Relaxed structures from a DFT study of HCHO adsorbed on bare Co(0001)

They can include metastable forms and reference structures, such as a clean host or a free molecule. Learned potentials proposed many of the starting structures, and made any amorphous part.

A slab (1 C, 64 Co, 2 H and 1 O atoms, net moment 115.2 μB), relaxed in r2SCAN+rVV10 with the first 32 atoms held:
68
Lattice="9.8533 0 0 -4.9267 8.5332 0 0 0 23" pbc="T T F"
Co 0 1.422 5
Co 2.463 1.422 5
Co 4.927 1.422 5
Co 7.39 1.422 5
Co -1.232 3.555 5
Co 1.232 3.555 5
Co 3.695 3.555 5
Co 6.158 3.555 5
Co -2.463 5.689 5
Co 0 5.689 5
Co 2.463 5.689 5
Co 4.927 5.689 5
Co -3.695 7.822 5
Co -1.232 7.822 5
Co 1.232 7.822 5
Co 3.695 7.822 5
Co 1.232 0.711 7.001
Co 3.695 0.711 7.001
Co 6.158 0.711 7.001
Co 8.622 0.711 7.001
Co 0 2.844 7.001
Co 2.463 2.844 7.001
Co 4.927 2.844 7.001
Co 7.39 2.844 7.001
Co -1.232 4.978 7.001
Co 1.232 4.978 7.001
Co 3.695 4.978 7.001
Co 6.158 4.978 7.001
Co -2.463 7.111 7.001
Co 0 7.111 7.001
Co 2.463 7.111 7.001
Co 4.927 7.111 7.001
Co -0.04 5.715 9.05
Co -1.27 7.848 9.049
Co 1.191 7.849 9.05
Co 2.425 1.447 9.052
Co 4.888 1.448 9.056
Co 7.351 1.448 9.052
Co -0.039 1.454 9.058
Co -1.27 3.58 9.055
Co 1.191 3.58 9.053
Co 3.658 3.59 9.069
Co 6.118 3.591 9.071
Co -2.513 5.71 9.067
Co 2.435 5.71 9.065
Co 4.89 5.711 9.112
Co -3.746 7.838 9.074
Co 3.669 7.838 9.072
Co 1.197 0.735 10.982
Co 3.654 0.735 10.983
Co 6.132 0.736 10.983
Co 8.591 0.734 10.979
Co 4.894 2.827 10.973
Co -0.032 2.871 10.983
Co 2.425 2.863 10.976
Co 7.363 2.861 10.976
Co -1.259 4.998 10.973
Co 1.194 4.997 10.971
Co -2.464 7.146 10.966
Co -0.034 7.125 10.981
Co 2.397 7.146 10.965
Co 3.614 4.976 11.066
Co 6.174 4.976 11.071
Co 4.891 7.197 11.106
O 4.894 5.615 12.473
C 4.885 6.859 13.05
H -4.046 7.119 13.566
H 3.961 7.106 13.569

A slab (1 C, 64 Co, 2 H and 1 O atoms, net moment 103.8 μB), relaxed in rev-vdW-DF2 with the first 32 atoms held:
68
Lattice="9.8918 0 0 -4.9459 8.5665 0 0 0 23.0897" pbc="T T F"
Co 0 1.428 5.019
Co 2.473 1.428 5.019
Co 4.946 1.428 5.019
Co 7.419 1.428 5.019
Co -1.237 3.569 5.019
Co 1.237 3.569 5.019
Co 3.709 3.569 5.019
Co 6.182 3.569 5.019
Co -2.473 5.711 5.019
Co 0 5.711 5.019
Co 2.473 5.711 5.019
Co 4.946 5.711 5.019
Co -3.709 7.853 5.019
Co -1.237 7.853 5.019
Co 1.237 7.853 5.019
Co 3.709 7.853 5.019
Co 1.237 0.714 7.028
Co 3.709 0.714 7.028
Co 6.182 0.714 7.028
Co 8.656 0.714 7.028
Co 0 2.855 7.028
Co 2.473 2.855 7.028
Co 4.946 2.855 7.028
Co 7.419 2.855 7.028
Co -1.237 4.997 7.028
Co 1.237 4.997 7.028
Co 3.709 4.997 7.028
Co 6.182 4.997 7.028
Co -2.473 7.139 7.028
Co 0 7.139 7.028
Co 2.473 7.139 7.028
Co 4.946 7.139 7.028
Co 0.009 1.427 9.063
Co 2.482 1.425 9.063
Co 4.954 1.422 9.062
Co 7.426 1.425 9.065
Co -1.227 3.566 9.063
Co 1.245 3.566 9.063
Co 3.719 3.575 9.078
Co 6.191 3.573 9.078
Co -2.473 5.7 9.074
Co 0.009 5.708 9.061
Co 2.491 5.702 9.076
Co 4.955 5.709 9.091
Co -3.713 7.841 9.074
Co -1.225 7.849 9.057
Co 1.243 7.849 9.06
Co 3.729 7.842 9.073
Co 1.244 0.718 11.003
Co 3.711 0.712 11.007
Co 6.192 0.711 11.009
Co 8.66 0.72 11.002
Co 2.473 2.85 11.007
Co 4.953 2.809 10.996
Co 7.433 2.85 11.007
Co 0.008 2.855 11.011
Co -1.223 4.993 11.004
Co 1.236 4.994 11.003
Co 0.006 7.133 11.008
Co -2.434 7.159 10.986
Co 2.446 7.16 10.989
Co 3.664 4.974 11.076
Co 6.241 4.971 11.077
Co 4.95 7.199 11.108
O 4.953 5.583 12.49
C 4.962 6.846 13.046
H -3.997 7.101 13.563
H 4.037 7.11 13.574

A slab (1 C, 64 Co, 2 H and 1 O atoms, net moment 105.8 μB), relaxed in vdW-DF2 with the first 32 atoms held:
68
Lattice="10.2031 0 0 -5.1016 8.8362 0 0 0 23.8165" pbc="T T F"
Co 0 1.472 5.178
Co 2.55 1.472 5.178
Co 5.102 1.472 5.178
Co 7.652 1.472 5.178
Co -1.276 3.681 5.178
Co 1.276 3.681 5.178
Co 3.826 3.681 5.178
Co 6.377 3.681 5.178
Co -2.55 5.891 5.178
Co 0 5.891 5.178
Co 2.55 5.891 5.178
Co 5.102 5.891 5.178
Co -3.826 8.1 5.178
Co -1.276 8.1 5.178
Co 1.276 8.1 5.178
Co 3.826 8.1 5.178
Co 1.276 0.736 7.25
Co 3.826 0.736 7.25
Co 6.377 0.736 7.25
Co 8.928 0.736 7.25
Co 0 2.945 7.25
Co 2.55 2.945 7.25
Co 5.102 2.945 7.25
Co 7.652 2.945 7.25
Co -1.276 5.155 7.25
Co 1.276 5.155 7.25
Co 3.826 5.155 7.25
Co 6.377 5.155 7.25
Co -2.55 7.363 7.25
Co 0 7.363 7.25
Co 2.55 7.363 7.25
Co 5.102 7.363 7.25
Co 0.011 1.47 9.348
Co 2.563 1.469 9.347
Co 5.112 1.462 9.347
Co 7.659 1.469 9.349
Co 0.011 5.885 9.347
Co -1.261 8.093 9.343
Co 1.283 8.093 9.345
Co -1.264 3.676 9.351
Co 1.286 3.676 9.35
Co 3.84 3.691 9.369
Co 6.386 3.688 9.369
Co -2.552 5.875 9.367
Co 2.574 5.878 9.369
Co 5.114 5.897 9.409
Co -3.828 8.083 9.359
Co 3.848 8.084 9.359
Co 1.284 0.741 11.342
Co 8.934 0.743 11.343
Co 2.55 2.933 11.348
Co 5.111 2.874 11.335
Co 7.671 2.932 11.35
Co -1.259 5.147 11.348
Co 1.274 5.149 11.347
Co -2.508 7.381 11.327
Co 2.523 7.383 11.331
Co 3.825 0.728 11.35
Co 6.392 0.727 11.352
Co 0.009 2.943 11.355
Co 3.767 5.109 11.438
Co 6.453 5.106 11.442
Co 0.007 7.352 11.351
Co 5.106 7.47 11.493
O 5.108 5.641 12.904
C 5.109 6.923 13.447
H 4.192 7.179 13.974
H 6.029 7.18 13.968

A slab (1 C, 64 Co, 2 H and 1 O atoms, net moment 108.4 μB), relaxed in RPBE with the first 32 atoms held:
68
Lattice="10.0524 0 0 -5.0262 8.7056 0 0 0 23.4646" pbc="T T F"
Co 0 1.451 5.101
Co 2.513 1.451 5.101
Co 5.027 1.451 5.101
Co 7.539 1.451 5.101
Co -1.257 3.627 5.101
Co 1.257 3.627 5.101
Co 3.77 3.627 5.101
Co 6.282 3.627 5.101
Co -2.513 5.804 5.101
Co 0 5.804 5.101
Co 2.513 5.804 5.101
Co 5.026 5.804 5.101
Co -3.77 7.98 5.101
Co -1.257 7.98 5.101
Co 1.257 7.98 5.101
Co 3.77 7.98 5.101
Co 1.257 0.725 7.142
Co 3.77 0.725 7.142
Co 6.282 0.725 7.142
Co 8.796 0.725 7.142
Co 0 2.901 7.142
Co 2.513 2.901 7.142
Co 5.027 2.901 7.142
Co 7.539 2.901 7.142
Co -1.257 5.079 7.142
Co 1.257 5.079 7.142
Co 3.77 5.079 7.142
Co 6.282 5.079 7.142
Co -2.513 7.255 7.142
Co 0 7.255 7.142
Co 2.513 7.255 7.142
Co 5.027 7.255 7.142
Co 0.001 1.456 9.218
Co 2.515 1.453 9.215
Co 5.028 1.45 9.215
Co 7.54 1.452 9.217
Co -1.254 3.628 9.217
Co 1.257 3.628 9.216
Co 3.773 3.639 9.233
Co 6.284 3.637 9.233
Co -2.521 5.798 9.23
Co 0.002 5.805 9.213
Co 2.525 5.799 9.231
Co -3.782 7.972 9.233
Co -1.253 7.981 9.209
Co 1.257 7.981 9.211
Co 3.784 7.971 9.232
Co 5.03 5.807 9.258
Co 1.258 0.732 11.182
Co 3.766 0.728 11.182
Co 6.288 0.727 11.185
Co 8.797 0.733 11.182
Co 0.003 2.905 11.186
Co 2.509 2.901 11.182
Co 5.028 2.857 11.173
Co 7.549 2.898 11.183
Co -1.247 5.077 11.18
Co 1.251 5.078 11.179
Co -2.476 7.277 11.164
Co 0.001 7.251 11.183
Co 2.478 7.278 11.166
Co 3.721 5.06 11.26
Co 6.336 5.056 11.261
Co 5.025 7.32 11.313
O 5.034 5.672 12.726
C 5.048 6.945 13.272
H -4.072 7.205 13.786
H 4.13 7.216 13.806

The free adsorbate (1 C, 2 H and 1 O atoms), relaxed in rev-vdW-DF2:
4
pbc="F F F"
C -0.005 0.001 0.001
O 1.156 -0.256 -0.199
H -0.778 -0.798 0.117
H -0.373 1.053 0.081

The free adsorbate (1 C, 2 H and 1 O atoms), relaxed in vdW-DF2:
4
pbc="F F F"
C -0.009 0.002 0.001
O 1.157 -0.257 -0.199
H -0.774 -0.789 0.116
H -0.374 1.044 0.081

The free adsorbate (1 C, 2 H and 1 O atoms), relaxed in RPBE:
4
pbc="F F F"
C -0.006 0.001 0.001
O 1.161 -0.258 -0.2
H -0.78 -0.797 0.117
H -0.375 1.054 0.082
